Relaxed structures: Fm-3m Au(111) on I4/mcm Ta5Si3(110)

5 cells of Au(111) on 1 of Ta5Si3(110), with [1-21] along [001]; the film is strained by +0.9% and −3.4% in the plane and +1.7% along its normal. The learned potential PET-MAD placed the film on the substrate, for up to three pairs of terminations. DFT then relaxed up to 6 Å on each side of the interface, with the rest of the substrate held and the rest of the film rigid, and the same atoms of each slab alone.

The slab of I4/mcm Ta5Si3(110) alone (12 Si and 20 Ta atoms), relaxed in r2SCAN+rVV10:
32
Lattice="5.0805 0 0 2.5403 7.0251 0 0 0 25.6" pbc="T T F"
Si 5.078 1.23 6.564
Si 5.078 5.797 6.562
Ta 3.811 3.513 6.697
Ta 6.349 3.515 6.693
Ta 2.542 1.032 7.896
Ta 2.541 5.999 7.891
Si 2.534 3.517 8.918
Ta 5.08 2.088 9.107
Ta 5.079 4.939 9.107
Si 1.268 0 10.022
Si 3.808 0.001 10.022
Ta 2.541 2.063 11.082
Ta 2.54 4.964 11.083
Si 5.08 3.513 11.248
Ta 5.08 1.017 12.131
Ta 5.08 6.008 12.131
Si 2.54 1.189 13.571
Ta 1.27 3.513 13.571
Ta 3.81 3.513 13.571
Si 2.54 5.836 13.571
Ta 5.08 1.021 14.996
Ta 5.081 6.004 14.995
Si 5.081 3.513 15.907
Ta 2.555 2.085 16.134
Ta 2.526 4.94 16.134
Si 1.271 -0.001 17.007
Si 3.811 0 17.015
Ta 5.089 2.021 18.067
Ta 5.074 5.004 18.067
Si 2.541 3.512 18.482
Ta 2.537 0.806 19.055
Ta 2.545 6.219 19.055

The strained slab of Fm-3m Au(111) alone (25 Au atoms), relaxed in r2SCAN+rVV10:
25
Lattice="5.0805 0 0 2.5403 7.0251 0 0 0 23.04" pbc="T T F"
Au 4.008 0.709 6.674
Au 1.468 2.114 6.675
Au 4.008 3.519 6.674
Au 6.549 4.924 6.675
Au 4.008 6.329 6.674
Au 0.583 0.697 9.128
Au 3.123 2.102 9.128
Au 5.663 3.507 9.128
Au 3.123 4.912 9.128
Au 5.663 6.318 9.127
Au 2.248 0.683 11.522
Au 4.788 2.088 11.522
Au 2.248 3.493 11.522
Au 4.788 4.898 11.522
Au 7.328 6.303 11.522
Au 3.937 0.678 13.936
Au 1.396 2.083 13.936
Au 3.937 3.488 13.936
Au 6.477 4.893 13.936
Au 3.937 6.298 13.936
Au 0.544 0.678 16.414
Au 3.084 2.083 16.414
Au 5.624 3.488 16.414
Au 3.084 4.893 16.414
Au 5.624 6.298 16.414

The interface (25 Au, 12 Si and 20 Ta atoms), relaxed in r2SCAN+rVV10:
57
Lattice="5.0805 0 0 2.5403 7.0251 0 0 0 38.4" pbc="T T F"
Si 1.273 0 6.825
Si 3.814 0.002 6.827
Ta 5.087 2.067 7.87
Si 2.542 3.511 7.893
Ta 5.087 4.961 7.872
Ta 2.545 1.029 8.917
Ta 2.546 5.994 8.915
Si 5.076 1.192 10.324
Ta 1.274 3.512 10.317
Ta 3.806 3.512 10.316
Si 5.077 5.832 10.325
Ta 2.54 1.015 11.764
Ta 2.541 6.01 11.763
Si 2.54 3.513 12.643
Ta 5.08 2.073 12.815
Ta 5.08 4.952 12.815
Si 1.27 0 13.832
Si 3.81 0 13.832
Ta 2.549 2.063 14.845
Ta 2.531 4.961 14.851
Si 5.074 3.511 15.018
Ta 5.081 1.021 15.913
Ta 5.084 5.996 15.918
Si 2.522 1.172 17.329
Ta 3.809 3.496 17.349
Ta 6.35 3.511 17.332
Si 2.555 5.829 17.341
Ta 5.03 0.977 18.784
Ta 5.12 6.057 18.841
Ta 2.579 2.083 19.718
Si 5.117 3.501 19.708
Ta 2.503 4.911 19.754
Au 1.241 0.141 21.141
Au 6.331 6.217 21.848
Au 4.282 1.844 21.876
Au 4.204 4.558 21.928
Au 1.74 3.241 22.044
Au 3.266 6.217 24.105
Au 3.234 0.578 24.278
Au 0.727 1.948 24.32
Au 5.831 4.81 24.338
Au 3.304 3.38 24.369
Au 4.932 0.571 26.684
Au 2.392 1.976 26.684
Au 4.932 3.381 26.684
Au 2.392 4.786 26.684
Au 4.932 6.191 26.684
Au 1.54 0.566 29.099
Au 4.081 1.971 29.099
Au 1.54 3.376 29.099
Au 4.081 4.781 29.099
Au 6.621 6.186 29.099
Au 3.228 0.567 31.577
Au 5.768 1.972 31.577
Au 3.228 3.377 31.577
Au 5.769 4.782 31.577
Au 3.228 6.187 31.577

The slab of I4/mcm Ta5Si3(110) alone (12 Si and 20 Ta atoms), relaxed in r2SCAN+rVV10:
32
Lattice="5.0805 0 0 2.5403 7.0251 0 0 0 26.88" pbc="T T F"
Si 1.273 0 6.971
Si 3.814 0.002 6.973
Ta 5.087 2.067 8.016
Si 2.542 3.511 8.039
Ta 5.087 4.961 8.018
Ta 2.545 1.029 9.063
Ta 2.546 5.994 9.061
Si 5.076 1.192 10.47
Ta 1.274 3.512 10.463
Ta 3.806 3.512 10.462
Si 5.077 5.832 10.471
Ta 2.54 1.015 11.909
Ta 2.541 6.01 11.909
Si 2.54 3.513 12.788
Ta 5.08 2.073 12.96
Ta 5.08 4.952 12.96
Si 1.27 0 13.977
Si 3.81 0 13.977
Ta 2.55 2.065 14.987
Ta 2.53 4.96 14.987
Si 5.08 3.512 15.163
Ta 5.077 1.025 16.066
Ta 5.084 6 16.066
Si 2.54 1.201 17.482
Ta 3.813 3.511 17.487
Ta 6.348 3.514 17.487
Si 2.541 5.824 17.482
Ta 5.066 0.994 18.916
Ta 5.096 6.031 18.916
Ta 2.539 2.089 19.859
Si 5.08 3.513 19.909
Ta 2.541 4.936 19.86

The interface (25 Au, 12 Si and 20 Ta atoms), relaxed in r2SCAN+rVV10:
57
Lattice="5.0805 0 0 2.5403 7.0251 0 0 0 38.4" pbc="T T F"
Si 2.545 3.51 7.03
Ta 5.079 2.112 7.095
Ta 5.081 4.914 7.098
Ta 2.54 0.999 8.031
Ta 2.542 6.026 8.031
Ta 1.273 3.511 9.437
Ta 3.807 3.512 9.44
Si 5.077 1.203 9.468
Si 5.077 5.822 9.469
Ta 2.54 1.016 10.875
Ta 2.54 6.011 10.875
Si 2.536 3.514 11.769
Ta 5.08 2.073 11.946
Ta 5.08 4.952 11.946
Si 1.27 0 12.964
Si 3.81 0 12.964
Ta 2.54 2.073 13.981
Ta 2.54 4.952 13.981
Si 5.08 3.513 14.153
Ta 5.078 1.017 15.039
Ta 5.082 6.005 15.038
Si 2.539 1.187 16.476
Ta 1.27 3.512 16.478
Ta 3.806 3.508 16.471
Si 2.538 5.832 16.474
Ta 5.081 0.997 17.902
Ta 5.081 6.018 17.902
Si 5.068 3.507 18.764
Ta 2.533 4.934 18.95
Ta 2.55 2.081 18.955
Si 6.352 7.01 19.943
Si 3.813 7.023 19.952
Au 5.091 2.119 20.88
Au 5.046 4.889 20.887
Au 2.48 3.522 21.479
Au 2.58 0.795 21.944
Au 2.564 6.248 21.957
Au 4.242 3.547 23.76
Au 1.654 2.172 24.126
Au 6.729 4.9 24.144
Au 4.254 0.79 24.163
Au 4.252 6.301 24.161
Au 0.821 0.713 26.498
Au 3.361 2.118 26.498
Au 5.901 3.523 26.498
Au 3.361 4.928 26.498
Au 5.901 6.333 26.498
Au 2.51 0.708 28.912
Au 5.05 2.113 28.912
Au 2.51 3.518 28.912
Au 5.05 4.923 28.912
Au 2.51 6.328 28.912
Au 4.198 0.709 31.39
Au 1.657 2.114 31.39
Au 4.198 3.519 31.39
Au 6.738 4.924 31.39
Au 4.198 6.329 31.39

The slab of I4/mcm Ta5Si3(110) alone (12 Si and 20 Ta atoms), relaxed in r2SCAN+rVV10:
32
Lattice="5.0805 0 0 2.5403 7.0251 0 0 0 26.88" pbc="T T F"
Ta 5.079 2.112 7.033
Si 2.545 3.51 6.968
Ta 5.081 4.914 7.037
Ta 2.54 0.999 7.97
Ta 2.542 6.026 7.97
Si 5.077 1.203 9.407
Ta 1.273 3.511 9.376
Ta 3.807 3.512 9.379
Si 5.077 5.822 9.407
Ta 2.54 1.016 10.814
Ta 2.54 6.011 10.814
Si 2.536 3.514 11.708
Ta 5.08 2.073 11.885
Ta 5.08 4.952 11.885
Si 1.27 0 12.902
Si 3.81 0 12.902
Ta 2.54 2.073 13.92
Ta 2.54 4.952 13.92
Si 5.08 3.513 14.092
Ta 5.077 1.019 14.966
Ta 5.084 6.006 14.966
Si 2.541 1.176 16.428
Ta 1.274 3.512 16.408
Ta 3.807 3.513 16.408
Si 2.539 5.849 16.428
Ta 5.073 1.037 17.856
Ta 5.088 5.988 17.856
Si 5.08 3.513 18.819
Ta 2.549 2.057 18.858
Ta 2.532 4.968 18.858
Si 1.271 0 19.908
Si 3.811 0 19.922
